Relaxed structures: Pnma PbCl2(001) on P63/mmc WSe2(0001)

2 cells of PbCl2(001) on 7 of WSe2(0001), with [110] along [5-4-10]; the film is strained by −0.1% and −3.5% in the plane and +2.1% along its normal. The learned potential PET-MAD placed the film on the substrate, for up to three pairs of terminations. DFT then relaxed up to 6 Å on each side of the interface, with the rest of the substrate held and the rest of the film rigid, and the same atoms of each slab alone.

The interface (32 Cl, 16 Pb, 56 Se and 28 W atoms), relaxed in r2SCAN+rVV10:
132
Lattice="-1.6497 8.5719 0 -6.5986 -5.7146 0 0 0 56" pbc="T T F"
Se -6.592 -1.912 6.512
Se -3.293 -1.912 6.512
Se -4.942 0.946 6.512
Se -1.643 0.946 6.512
Se -6.592 3.803 6.512
Se -3.293 3.803 6.512
Se -1.643 6.66 6.512
W -6.595 -3.817 8.176
W -4.945 -0.959 8.176
W -1.646 -0.959 8.176
W -6.595 1.898 8.176
W -3.296 1.898 8.176
W -4.945 4.755 8.176
W -1.646 4.755 8.176
Se -6.595 -1.912 9.836
Se -3.296 -1.912 9.836
Se -4.945 0.945 9.836
Se -1.646 0.945 9.836
Se -6.595 3.803 9.836
Se -3.296 3.803 9.836
Se -1.646 6.66 9.836
Se -6.599 -3.81 13.152
Se -4.949 -0.952 13.152
Se -1.65 -0.952 13.152
Se -6.599 1.905 13.152
Se -3.299 1.905 13.152
Se -4.949 4.762 13.152
Se -1.65 4.762 13.152
W -6.599 -1.905 14.819
W -3.299 -1.905 14.819
W -4.949 0.952 14.819
W -1.65 0.952 14.819
W -6.599 3.81 14.819
W -3.299 3.81 14.819
W -1.65 6.667 14.819
Se -6.599 -3.81 16.485
Se -4.949 -0.952 16.485
Se -1.65 -0.952 16.485
Se -6.599 1.905 16.485
Se -3.299 1.905 16.485
Se -4.949 4.762 16.485
Se -1.65 4.762 16.485
Se -6.599 -1.905 19.694
Se -3.299 -1.905 19.694
Se -4.949 0.952 19.694
Se -1.65 0.952 19.694
Se -6.599 3.81 19.694
Se -3.299 3.81 19.694
Se -1.65 6.667 19.694
W -6.599 -3.81 21.36
W -4.949 -0.952 21.36
W -1.65 -0.952 21.36
W -6.599 1.905 21.36
W -3.299 1.905 21.36
W -4.949 4.762 21.36
W -1.65 4.762 21.36
Se -6.599 -1.905 23.026
Se -3.299 -1.905 23.026
Se -4.949 0.952 23.026
Se -1.65 0.952 23.026
Se -6.599 3.81 23.026
Se -3.299 3.81 23.026
Se -1.65 6.667 23.026
Se -6.592 -3.798 26.318
Se -4.937 -0.937 26.322
Se -1.642 -0.946 26.32
Se -6.589 1.915 26.323
Se -3.295 1.922 26.326
Se -4.937 4.777 26.326
Se -1.64 4.774 26.323
W -6.585 -1.891 27.987
W -3.292 -1.89 27.994
W -4.941 0.963 27.993
W -1.646 0.957 27.981
W -6.59 3.82 27.984
W -3.287 3.825 27.997
W -1.64 6.678 27.989
Se -6.602 -3.806 29.638
Se -4.94 -0.936 29.661
Se -1.638 -0.941 29.657
Se -6.591 1.922 29.656
Se -3.288 1.916 29.661
Se -4.946 4.776 29.655
Se -1.626 4.777 29.652
Cl -5.555 -2.753 32.682
Cl -3.123 4.369 32.678
Cl -2.653 -0.97 33.218
Cl -6.779 0.441 33.203
Pb -1.63 1.954 33.262
Pb -5.762 3.375 33.269
Cl -6.496 -5.403 34.797
Cl -4.009 1.742 34.788
Pb -4.983 -1.047 34.882
Pb -2.511 6.092 34.877
Cl -1.123 3.425 35.562
Cl -5.249 4.852 35.571
Cl -2.331 -0.056 37.198
Cl -6.453 1.373 37.197
Pb -6.215 -4.612 37.749
Pb -3.74 2.531 37.749
Cl -5.218 -1.732 37.957
Cl -2.744 5.411 37.957
Cl -1.387 2.665 39.384
Cl -5.511 4.093 39.384
Pb -2.866 -1.598 39.593
Pb -6.99 -0.169 39.593
Cl -4.281 0.992 40.157
Cl -1.806 8.135 40.157
Cl -5.517 -2.58 41.807
Cl -3.043 4.563 41.807
Pb -1.626 1.975 42.37
Pb -5.75 3.404 42.37
Cl -2.625 -0.906 42.579
Cl -6.75 0.522 42.579
Cl -6.455 -5.302 44.005
Cl -3.98 1.841 44.005
Pb -4.977 -1.037 44.213
Pb -2.503 6.106 44.213
Cl -1.085 3.533 44.749
Cl -5.21 4.961 44.749
Cl -2.346 -0.117 46.44
Cl -6.47 1.312 46.44
Pb -6.222 -4.632 47.199
Cl -5.26 -1.837 47.176
Pb -3.748 2.511 47.199
Cl -2.785 5.307 47.176
Pb -2.866 -1.598 48.694
Pb -6.99 -0.17 48.694
Cl -1.412 2.588 48.83
Cl -5.536 4.017 48.83
Cl -4.356 0.768 49.444
Cl -1.882 7.912 49.444

The strained slab of Pnma PbCl2(001) alone (32 Cl and 16 Pb atoms), relaxed in r2SCAN+rVV10:
48
Lattice="-1.6497 8.5719 0 -6.5986 -5.7146 0 0 0 30.24" pbc="T T F"
Cl -5.587 -2.805 6.657
Cl -3.115 4.341 6.654
Cl -2.65 -0.984 7.272
Cl -6.772 0.443 7.272
Pb -1.625 1.974 7.405
Pb -5.748 3.401 7.404
Cl -6.496 -5.412 8.922
Pb -4.982 -1.061 8.905
Cl -4.019 1.729 8.921
Pb -2.511 6.086 8.903
Cl -1.112 3.454 9.658
Cl -5.233 4.881 9.655
Cl -2.322 -0.046 11.346
Cl -6.448 1.382 11.342
Pb -6.215 -4.618 11.891
Pb -3.741 2.525 11.891
Cl -5.219 -1.738 12.099
Cl -2.744 5.406 12.099
Cl -1.388 2.659 13.526
Cl -5.512 4.087 13.526
Pb -2.867 -1.604 13.735
Pb -6.991 -0.175 13.735
Cl -4.281 0.986 14.299
Cl -1.807 8.129 14.299
Cl -5.518 -2.586 15.949
Cl -3.043 4.557 15.949
Pb -1.627 1.97 16.512
Pb -5.751 3.398 16.512
Cl -2.626 -0.912 16.721
Cl -6.75 0.516 16.721
Cl -6.455 -5.308 18.147
Cl -3.981 1.835 18.147
Pb -4.978 -1.043 18.355
Pb -2.503 6.1 18.355
Cl -1.086 3.527 18.891
Cl -5.21 4.955 18.891
Cl -2.347 -0.123 20.582
Cl -6.471 1.306 20.582
Pb -6.223 -4.638 21.341
Cl -5.26 -1.842 21.318
Pb -3.748 2.505 21.341
Cl -2.786 5.301 21.318
Pb -2.866 -1.604 22.836
Pb -6.991 -0.175 22.836
Cl -1.412 2.582 22.972
Cl -5.536 4.011 22.972
Cl -4.357 0.763 23.586
Cl -1.882 7.906 23.586
